Relaxed surfaces of Cu3Si2 (R-3m)

Miller indices refer to the conventional cell with roughly a = 2.7 Å, c = 29.8 Å. A slab's termination, or an adsorbate's site, needn't be the most stable one. Unless it was free, the lattice is the bulk crystal's, which may come from another functional.

A (01-15) slab (18 Cu and 12 Si atoms), relaxed in r2SCAN:
30
Lattice="2.6803 0 0 1.3402 10.5403 0 0 0 24.9616" pbc="T T F"
Si 2.68 9.253 7.043
Si 2.68 5.01 7.102
Cu 1.34 7.134 7.102
Cu 2.68 0.753 7.156
Cu 1.34 2.961 7.167
Si 1.34 8.421 9.231
Cu 2.68 2.112 9.274
Si 1.34 4.192 9.273
Cu 2.68 6.291 9.258
Cu 2.68 10.45 9.253
Cu 1.34 1.241 11.424
Si 2.68 3.301 11.42
Cu 1.34 5.428 11.408
Si 2.68 7.567 11.395
Cu 1.34 9.612 11.388
Si 1.34 6.704 13.542
Cu 2.68 8.764 13.538
Cu 2.68 0.393 13.574
Si 1.34 2.438 13.566
Cu 2.68 4.577 13.554
Si 2.68 1.584 15.73
Cu 1.34 3.714 15.704
Si 2.68 5.813 15.689
Cu 1.34 7.892 15.688
Cu 2.68 10.095 15.708
Cu 2.68 7.044 17.794
Cu 1.34 9.252 17.806
Si 1.34 0.752 17.918
Cu 2.68 2.871 17.859
Si 1.34 4.995 17.859

A (01-12) slab (18 Cu and 12 Si atoms), relaxed in r2SCAN:
30
Lattice="2.6803 0 0 0 9.926 0 0 0 27.4494" pbc="T T F"
Cu 0 3.169 7.371
Si 1.34 1.218 7.489
Cu 0 9.154 7.999
Si 1.34 7.132 8.44
Cu 0 5.165 8.872
Cu 1.34 3.025 9.446
Si 0 1.007 9.808
Cu 1.34 8.851 10.288
Si 0 6.791 10.728
Cu 1.34 4.789 11.229
Cu 0 2.636 11.662
Si 1.34 0.634 12.115
Cu 0 8.478 12.567
Si 1.34 6.426 13.044
Cu 0 4.402 13.509
Cu 1.34 2.267 13.94
Si 0 0.243 14.405
Cu 1.34 8.117 14.882
Si 0 6.035 15.335
Cu 1.34 4.033 15.787
Cu 0 1.881 16.22
Si 1.34 9.804 16.721
Cu 0 7.744 17.162
Si 1.34 5.662 17.642
Cu 0 3.644 18.004
Cu 1.34 1.504 18.577
Si 0 9.463 19.009
Cu 1.34 7.441 19.45
Si 0 5.451 19.96
Cu 1.34 3.5 20.079

A (10-11) slab (18 Cu and 12 Si atoms), relaxed in r2SCAN with the first 12 atoms held:
30
Lattice="2.6803 0 0 -1.3402 9.8352 0 0 0 27.5629" pbc="T T F"
Cu 0 4.119 11.237
Si 1.34 8.107 11.698
Si 1.34 2.276 12.158
Cu 0 6.264 12.62
Cu 0 0.365 13.085
Cu 1.34 4.301 13.551
Si 0 8.29 14.012
Si 0 2.459 14.472
Cu 1.34 6.447 14.934
Cu 1.34 0.548 15.399
Cu 0 4.484 15.865
Si 1.34 8.472 16.326
Si 1.34 7.671 7.172
Si 1.34 1.936 7.526
Cu 0 5.886 8.134
Cu 0 0 8.396
Cu 1.34 3.911 8.94
Si 0 7.963 9.379
Si 0 2.07 9.806
Cu 1.34 6.086 10.336
Cu 1.34 0.183 10.756
Si 1.34 2.635 16.806
Cu 0 6.646 17.155
Cu 0 0.736 17.682
Cu 1.34 4.691 18.082
Cu 1.34 8.17 18.74
Cu 1.34 2.284 19.262
Cu 0 6.255 19.595
Si 0 9.823 19.759
Si 0 4.034 20.129

A (01-18) slab (36 Cu and 24 Si atoms), relaxed in r2SCAN:
60
Lattice="2.6803 0 0 0 23.1903 0 0 0 25.9169" pbc="T T F"
Cu 0 0.18 7.259
Si 1.34 2.159 7.429
Si 1.34 13.762 7.49
Cu 0 4.083 7.938
Cu 0 15.721 8.004
Cu 1.34 6.201 8.373
Cu 1.34 17.832 8.379
Si 0 8.199 8.696
Si 0 19.821 8.693
Cu 1.34 21.904 8.919
Cu 1.34 10.254 9.057
Si 0 12.355 9.146
Si 0 0.836 9.494
Cu 1.34 2.843 9.854
Cu 1.34 14.41 9.86
Cu 0 4.99 10.293
Cu 0 16.587 10.313
Si 1.34 7.022 10.666
Si 1.34 18.621 10.681
Cu 0 9.103 11.028
Cu 0 20.712 10.989
Si 1.34 11.242 11.336
Si 1.34 22.789 11.363
Cu 0 13.208 11.702
Cu 0 1.633 11.783
Cu 1.34 3.757 12.224
Cu 1.34 15.317 12.232
Si 0 5.774 12.612
Si 0 17.348 12.61
Cu 1.34 7.877 12.956
Cu 1.34 19.473 12.961
Si 0 10.002 13.307
Si 0 21.577 13.305
Cu 1.34 0.403 13.693
Cu 1.34 12.033 13.685
Cu 0 2.527 14.134
Cu 0 14.142 14.215
Si 1.34 4.561 14.554
Si 1.34 16.109 14.581
Cu 0 6.639 14.928
Cu 0 18.247 14.889
Si 1.34 8.729 15.236
Si 1.34 20.328 15.251
Cu 0 10.763 15.604
Cu 0 22.36 15.623
Cu 1.34 1.317 16.063
Cu 1.34 12.94 16.057
Si 0 3.324 16.423
Si 0 14.995 16.771
Cu 1.34 17.096 16.86
Cu 1.34 5.447 16.998
Si 0 7.529 17.224
Si 0 19.151 17.221
Cu 1.34 9.518 17.538
Cu 1.34 21.15 17.543
Cu 0 11.63 17.913
Cu 0 0.077 17.979
Si 1.34 13.588 18.427
Si 1.34 2.001 18.487
Cu 0 3.98 18.658
